Relaxed structures: GaAs/Al0.25Ga0.75As on GaAs0.25P0.75(001)

Each layer is strained to the substrate's lattice, and an alloy is one quasirandom cell.

Bulk Al0.25Ga0.75As, strained in its (001) plane (4 Al, 16 As and 12 Ga atoms), relaxed in r2SCAN+rVV10:
32
Lattice="7.7626 0 0 0 7.7626 0 0 0 11.6059" pbc="T T T"
Al 0 0.001 0.725
Ga 3.887 -0.001 0.726
Ga 3.885 3.882 0.724
Ga 7.759 3.883 0.721
As 1.939 0 2.174
As 1.941 3.881 2.172
As 5.822 3.882 2.179
As 5.826 7.761 2.181
Al 1.942 1.941 3.623
Ga 5.819 1.941 3.634
Al 1.942 5.822 3.622
Ga 5.819 5.821 3.633
As 0.003 1.94 5.08
As 3.877 1.942 5.082
As 0.002 5.822 5.077
As 3.878 5.821 5.08
Ga 3.886 3.884 6.53
Ga 7.758 3.883 6.529
Ga 3.886 7.76 6.531
Ga 7.758 7.76 6.53
As 1.94 0.003 7.977
As 5.822 0 7.984
As 1.942 3.878 7.974
As 5.821 3.881 7.981
Al 1.939 1.943 9.428
Ga 5.821 1.942 9.432
Ga 1.941 5.819 9.423
Ga 5.822 5.819 9.429
As 0.001 1.938 10.879
As 3.879 1.941 10.881
As 0 5.826 10.877
As 3.882 5.822 10.879

A superlattice of the two layers (7 Al, 48 As and 41 Ga atoms), relaxed in r2SCAN:
96
Lattice="7.7626 0 0 0 7.7626 0 0 0 34.7865" pbc="T T T"
Ga 3.884 0 0.724
Ga 7.76 0 0.724
Ga 3.884 3.881 0.726
Ga 7.76 3.881 0.724
As 1.94 0 2.17
As 5.822 0 2.174
As 1.94 3.881 2.171
As 5.822 3.881 2.174
Ga 1.94 1.941 3.619
Ga 5.822 1.941 3.621
Ga 1.94 5.822 3.62
Ga 5.822 5.822 3.621
As 0 1.941 5.068
As 3.881 1.941 5.068
As 0 5.822 5.068
As 3.881 5.822 5.068
Ga 0 0 6.516
Ga 3.881 0 6.516
Ga 0 3.881 6.517
Ga 3.881 3.881 6.516
As 1.941 0 7.965
As 5.822 0 7.965
As 1.941 3.881 7.965
As 5.822 3.881 7.965
Ga 1.941 1.94 9.413
Ga 5.822 1.94 9.413
Ga 1.941 5.822 9.413
Ga 5.822 5.822 9.413
As 0 1.941 10.862
As 3.881 1.94 10.861
As 0 5.822 10.862
As 3.881 5.822 10.861
Ga 0 0 12.31
Ga 3.881 0 12.31
Ga 0 3.881 12.31
Ga 3.881 3.881 12.308
As 1.94 0 13.759
As 5.822 0 13.758
As 1.942 3.881 13.757
As 5.821 3.881 13.756
Ga 1.941 1.942 15.206
Ga 5.822 1.942 15.204
Ga 1.941 5.82 15.206
Ga 5.822 5.82 15.204
As 3.883 1.941 16.655
As 7.761 1.938 16.654
As 3.883 5.822 16.655
As 7.761 5.826 16.654
Al 0.002 0.001 18.105
Ga 3.887 0 18.106
Ga 3.884 3.881 18.104
Ga 7.76 3.882 18.1
As 1.94 0 19.554
As 5.827 0 19.559
As 1.94 3.881 19.553
As 5.822 3.881 19.557
Al 1.942 1.941 21.002
Ga 5.82 1.941 21.013
Al 1.942 5.822 21.001
Ga 5.82 5.822 21.011
As 0.004 1.94 22.458
As 3.877 1.942 22.46
As 0.003 5.822 22.455
As 3.877 5.821 22.457
Ga 3.886 3.884 23.908
Ga 7.759 3.883 23.907
Ga 3.885 7.76 23.909
Ga 7.758 7.76 23.908
As 1.94 0.003 25.355
As 5.822 0 25.361
As 1.942 3.877 25.352
As 5.822 3.881 25.359
Al 1.939 1.942 26.806
Ga 5.821 1.942 26.81
Ga 1.941 5.819 26.801
Ga 5.822 5.82 26.807
As 0.002 1.938 28.257
As 3.878 1.941 28.258
As 0 5.826 28.255
As 3.881 5.822 28.256
Al 0 0.001 29.707
Ga 3.887 -0.001 29.709
Ga 3.885 3.882 29.707
Ga 7.759 3.883 29.703
As 1.939 0 31.156
As 1.94 3.882 31.155
As 5.822 3.882 31.161
As 5.827 7.761 31.163
Al 1.942 1.941 32.603
Ga 5.819 1.941 32.615
Al 1.942 5.822 32.603
Ga 5.819 5.821 32.616
As 0.004 1.941 34.059
As 3.876 1.942 34.061
As 0.004 5.822 34.059
As 3.876 5.821 34.062
